Relaxed structures from a DFT study of the reaction N2* → 2 N* on Rh(111) precovered with 11.9 F per nm²

They can include metastable forms and reference structures, such as a clean host or a free molecule. Learned potentials proposed many of the starting structures, and made any amorphous part.

A slab (F12Rh64), relaxed in rev-vdW-DF2 with the first 32 atoms held:
76
Lattice="10.7803 0 0 -5.3901 9.336 0 0 0 22.5" pbc="T T F"
Rh 0 1.556 6
Rh 2.695 1.556 6
Rh 5.39 1.556 6
Rh 8.085 1.556 6
Rh -1.347 3.89 6
Rh 1.347 3.89 6
Rh 4.043 3.89 6
Rh 6.738 3.89 6
Rh -2.695 6.224 6
Rh 0 6.224 6
Rh 2.695 6.224 6
Rh 5.39 6.224 6
Rh -4.043 8.558 6
Rh -1.348 8.558 6
Rh 1.348 8.558 6
Rh 4.043 8.558 6
Rh 1.347 0.778 8.2
Rh 4.043 0.778 8.2
Rh 6.738 0.778 8.2
Rh 9.433 0.778 8.2
Rh 0 3.112 8.2
Rh 2.695 3.112 8.2
Rh 5.39 3.112 8.2
Rh 8.085 3.112 8.2
Rh -1.347 5.446 8.2
Rh 1.347 5.446 8.2
Rh 4.043 5.446 8.2
Rh 6.738 5.446 8.2
Rh -2.695 7.78 8.2
Rh 0 7.78 8.2
Rh 2.695 7.78 8.2
Rh 5.39 7.78 8.2
Rh -5.366 9.329 10.348
Rh 5.385 0.027 10.375
Rh 8.076 0.013 10.389
Rh -1.35 2.346 10.391
Rh 1.345 2.337 10.422
Rh 4.033 2.353 10.355
Rh 6.729 2.356 10.377
Rh -0.032 4.673 10.395
Rh 2.684 4.673 10.359
Rh 5.374 4.67 10.383
Rh 8.052 4.658 10.377
Rh -1.358 7.011 10.425
Rh 1.336 7.013 10.419
Rh 4.034 7.007 10.425
Rh 6.735 6.972 10.397
Rh -2.682 9.331 10.37
Rh 0.062 1.518 12.542
Rh 8.136 1.532 12.536
Rh 2.677 1.575 12.531
Rh 5.404 1.581 12.5
Rh 1.346 3.829 12.535
Rh 3.998 3.883 12.505
Rh -2.713 6.242 12.531
Rh 0.017 6.205 12.496
Rh -4.008 8.543 12.507
Rh 4.126 8.594 12.518
Rh -1.322 3.824 12.58
Rh 6.713 3.838 12.573
Rh 2.718 6.256 12.57
Rh 5.338 6.262 12.575
Rh -1.39 8.603 12.56
Rh 1.409 8.592 12.566
F 3.64 0.736 14.146
F 1.398 5.213 14.094
F 6.674 5.425 14.066
F -1.395 5.471 14.065
F -0.012 7.824 14.056
F 7.437 0.223 14.208
F 10.137 0.481 14.174
F 6.072 2.584 14.167
F 8.792 2.827 14.207
F 3.998 6.599 14.207
F 3.792 3.849 14.393
F -3.837 8.27 14.396
